Relaxed structures from a DFT study of a Ge dangling bond (backed by two Ge and one Si) near the interface of SiO2 on relaxed Si0.25Ge0.75(001)

They can include metastable forms and reference structures, such as a clean host or a free molecule. Learned potentials proposed many of the starting structures, and made any amorphous part.

A reaction's end (Ge70H5O73Si66, net moment 1 μB), relaxed in HSE06:
214
Lattice="11.2212 0 0 0 11.2212 0 0.0683 0.5976 30.4881" pbc="T T T"
O 2.695 8.625 0.035
O 10.558 5.565 0.098
Si 4.603 5.479 0.345
O 11.147 0.29 0.397
Ge 6.682 1.221 0.474
O 5.508 9.371 0.474
O 3.658 11.205 0.459
Ge 1.548 7.385 0.616
Si 0.989 1.463 0.81
Si 6.763 6.418 0.75
Si 9.649 4.481 0.896
Si 10.057 10.381 0.86
Si 5.941 8.412 1.722
Si 2.791 0.378 1.818
Ge 5.645 2.953 1.921
Ge 8.319 0.229 2.048
Ge 2.856 5.808 1.96
Ge 11.072 3.024 2.104
Ge 0.009 8.653 2.051
Ge 8.339 5.723 2.349
Ge 4.182 1.608 3.343
Ge 4.309 7.301 3.269
Ge 1.58 10.036 3.312
Ge 1.44 4.375 3.389
Ge 7.053 9.846 3.358
Ge 9.711 1.612 3.526
Ge 9.824 7.267 3.494
Ge 6.981 4.2 3.585
Si 2.914 8.64 4.747
Ge 5.583 11.309 4.722
Ge 0.04 0.145 4.752
Si 2.837 2.991 4.789
Ge 0.023 5.785 4.816
Ge 5.556 5.768 4.784
Si 8.454 8.624 4.876
Si 8.425 2.95 4.992
Ge 1.482 7.233 6.133
Ge 6.994 1.496 6.202
Ge 1.429 1.594 6.156
Si 4.177 4.376 6.178
Si 9.843 4.383 6.222
Ge 7.035 7.175 6.17
Si 4.215 9.977 6.179
Si 9.861 9.991 6.184
Ge 2.838 0.161 7.567
Ge 0.02 2.986 7.584
Ge 5.588 2.974 7.561
Ge 2.821 5.778 7.574
Ge 8.447 5.774 7.593
Ge 0.031 8.602 7.569
Ge 5.615 8.598 7.564
Ge 8.464 11.353 7.593
Ge 4.201 1.589 9.02
Ge 9.837 1.58 9.009
Ge 7.046 4.339 8.999
Ge 1.434 4.367 9.012
Ge 4.214 7.199 8.997
Ge 9.828 7.205 9.012
Ge 1.45 9.976 9.018
Ge 7.048 9.958 9.007
Si 2.84 3.003 10.408
Si 8.465 2.975 10.393
Ge 11.21 5.746 10.409
Ge 5.606 5.757 10.389
Si 2.851 8.589 10.408
Si 8.431 8.594 10.401
Ge 5.635 11.384 10.409
Ge 11.242 11.379 10.428
Si 9.802 9.965 11.747
Ge 1.462 1.616 11.806
Ge 7.079 1.603 11.795
Si 9.816 4.334 11.782
Si 4.208 4.371 11.775
Ge 1.446 7.16 11.767
Ge 7.027 7.186 11.776
Si 4.236 9.967 11.761
Ge 8.42 5.727 13.147
Ge 11.175 8.548 13.092
Ge 11.238 3.015 13.22
Ge 5.653 3.058 13.163
Ge 2.823 5.72 13.209
Ge 5.583 8.577 13.193
Ge 2.907 11.389 13.157
Ge 8.481 11.369 13.186
Ge 1.39 9.96 14.419
Ge 4.34 1.609 14.582
Ge 9.838 1.605 14.634
Ge 9.832 7.093 14.554
Ge 4.135 7.192 14.641
Ge 7.085 9.923 14.58
Ge 1.445 4.347 14.73
Ge 6.996 4.462 14.684
Si 8.509 8.531 15.929
Si 2.656 8.6 15.921
Ge 0.085 11.353 15.945
Si 2.883 2.875 16.039
Si 8.427 3.022 15.986
Ge 5.758 11.37 15.997
Ge 11.236 5.822 16.132
Ge 5.567 5.922 16.14
Ge 3.767 10.377 17.026
Si 2.043 0.868 17.115
Si 10.311 9.52 17.101
Si 7.216 1.555 17.339
Si 0.826 7.839 17.255
Si 4.266 4.296 17.375
Si 7.067 7.386 17.422
Ge 9.909 4.205 17.483
H 10.929 3.159 17.961
O 8.415 0.915 18.294
O 7.759 6.277 18.378
O 6.497 8.546 18.448
Si 5.545 2.668 18.531
O 3.301 5.072 18.495
H 3.966 10.021 18.497
O 9.892 9.956 18.635
O 1.857 0.821 18.773
O 1.012 7.706 18.903
O 4.358 1.612 18.951
Si 8.888 5.497 19.224
Si 9.011 11.09 19.374
O 0.901 5.223 19.648
Si 2.93 1.592 19.708
Si 2.389 4.627 19.756
O 9.949 6.596 19.787
O 2.285 3.047 19.858
O 6.213 3.168 19.917
Si 6.661 9.159 19.94
Si 0.328 6.702 19.971
O 7.713 10.376 20.031
O 9.972 0.613 20.467
O 8.152 4.813 20.502
O 5.217 9.689 20.477
Si 6.708 4.256 20.979
O 5.587 5.418 21.036
O 7.153 8.007 20.982
O 3.202 0.992 21.165
O 2.992 5.131 21.153
O 3.987 7.51 21.267
O 0.676 7.154 21.477
Si 4.233 5.976 21.698
Si 4.435 8.993 21.721
Si 10.578 11.477 21.937
O 3.142 9.828 22.183
O 10.078 9.969 22.183
O 0.967 11.464 22.168
O 6.848 3.49 22.379
Si 2.574 11.343 22.358
Si 6.949 7.992 22.589
O 5.557 8.79 22.899
O 9.935 1.259 23.021
O 6.913 6.477 23.133
Si 0.511 6.899 23.059
O 4.227 5.82 23.305
O 8.166 8.673 23.349
O 11.01 5.489 23.362
Si 9.678 9.144 23.495
O 10.772 8.003 23.716
O 3.118 0.637 23.791
O 1.93 6.96 23.807
Si 6.581 3.054 23.903
O 5.219 2.213 24.064
O 7.748 2.032 24.34
Si 9.355 1.966 24.348
O 9.905 3.457 24.389
Si 3.224 6.291 24.485
Si 10.152 5.006 24.641
Si 7.182 5.928 24.637
O 6.568 4.43 24.777
O 8.777 5.83 24.827
O 9.652 10.049 24.797
Si 4.1 1.363 24.857
O 2.86 5.003 25.37
O 3.941 7.402 25.406
O 9.817 1.21 25.702
O 3.196 2.416 25.672
O 6.539 7.013 25.664
O 4.766 11.555 25.933
O 10.999 5.201 25.995
Si 10.221 10.902 25.998
O 0.615 10.759 26.093
Si 3.261 3.841 26.406
Si 5.197 7.58 26.408
O 5.214 9.135 26.878
O 4.712 4.088 27.067
Si 4.52 10.571 27.213
O 9.594 10.324 27.371
O 2.908 10.444 27.371
Si 1.426 11.037 27.465
O 2.232 3.829 27.626
Si 10.767 5.105 27.581
O 5.021 6.634 27.703
O 1.315 1.385 27.766
O 9.274 5.609 27.956
O 10.973 3.577 28.114
Si 5.295 5.105 28.171
O 6.87 4.767 28.284
O 0.615 6.108 28.283
Si 1.192 2.867 28.37
O 5.049 11.163 28.641
Si 10.313 9.766 28.703
O 0.659 10.243 28.661
O 10.356 8.168 28.843
Si 8.108 5.443 29.059
Si 0.167 7.085 29.5
O 4.625 4.926 29.633
O 7.587 6.838 29.742
H 7.501 2.37 29.756
O 1.546 2.806 29.933
H 2.306 9.741 29.854
O 9.516 10.385 29.953
H 4.255 7.324 30.115
O 8.686 4.476 30.245
Si 5.144 11.365 30.274
